Relaxed surfaces of HfScN2 (C2/m)

Miller indices refer to the conventional cell with roughly a = 10.6 Å, b = 3.2 Å, c = 5.5 Å, beta = 100.0°. A slab's termination, or an adsorbate's site, needn't be the most stable one. Unless it was free, the lattice is the bulk crystal's, which may come from another functional.

A (31-1) slab (10 Hf, 20 N and 10 Sc atoms), relaxed in r2SCAN:
40
Lattice="6.3713 0 0 -3.1696 6.3694 0 0 0 24.0557" pbc="T T F"
N 3.237 0.002 7.501
N 6.335 0.003 7.53
N 0.003 3.181 7.516
N 3.191 3.183 7.507
Sc 1.603 1.581 7.59
Hf 4.772 1.605 7.622
Sc -1.579 4.787 7.574
Hf 1.603 4.765 7.64
N 4.801 1.593 9.719
N -1.582 4.778 9.748
N 1.605 4.779 9.746
Sc 3.163 0.013 9.799
N 1.571 1.591 9.768
Hf 0.001 3.213 9.792
Sc 3.198 3.167 9.811
Hf -3.15 6.346 9.805
N 0 0 12.028
N 3.186 0 12.028
Sc 4.779 1.616 12.014
N 0.03 3.182 12.027
N 3.172 3.187 12.029
Sc -1.578 4.753 12.042
Hf 1.59 4.798 12.003
Hf 1.612 1.571 12.053
Sc 0.003 3.202 14.245
Hf 6.351 0.023 14.25
N 1.597 1.59 14.309
N 4.783 1.592 14.308
Hf 3.201 3.156 14.263
N -1.599 4.776 14.337
N 1.631 4.778 14.288
Sc 0.038 6.356 14.257
Hf 1.599 1.605 16.415
Hf -1.57 4.764 16.433
Sc 4.781 1.583 16.482
N 0.011 3.187 16.549
N 3.198 3.188 16.54
Sc 1.599 4.788 16.466
N -3.134 6.366 16.525
N -0.036 6.368 16.555

A (101) slab (10 Hf, 20 N and 10 Sc atoms), relaxed in r2SCAN:
40
Lattice="3.1883 0 0 0 12.7601 0 0 0 24.0451" pbc="T T F"
N 1.594 4.84 7.512
N 1.594 7.98 7.499
N 1.594 11.113 7.522
Sc 0 0.012 7.557
N 1.594 1.592 7.55
Sc 0 3.199 7.584
Hf 0 9.562 7.636
Hf 0 6.375 7.661
N 0 0.006 9.745
N 0 6.375 9.742
N 0 9.589 9.727
Hf 1.594 1.582 9.766
N 0 3.167 9.759
Sc 1.594 4.753 9.789
Sc 1.594 7.982 9.826
Hf 1.594 11.201 9.82
Sc 0 0.009 12.044
N 1.594 1.617 12.005
Hf 0 3.203 12.044
N 1.594 4.784 12.023
Hf 0 6.365 12.001
N 1.594 7.951 12.04
Sc 0 9.559 12.001
N 1.594 11.164 12.023
Sc 1.594 1.586 14.219
Hf 1.594 11.127 14.225
N 0 3.193 14.303
Sc 1.594 4.815 14.256
N 0 6.401 14.286
Hf 1.594 7.986 14.279
N 0 9.562 14.3
N 0 12.74 14.318
Hf 0 0.006 16.409
Hf 0 3.193 16.384
N 1.594 1.588 16.546
N 1.594 4.728 16.533
Sc 0 6.369 16.462
N 1.594 7.976 16.495
Sc 0 9.556 16.488
N 1.594 11.215 16.523
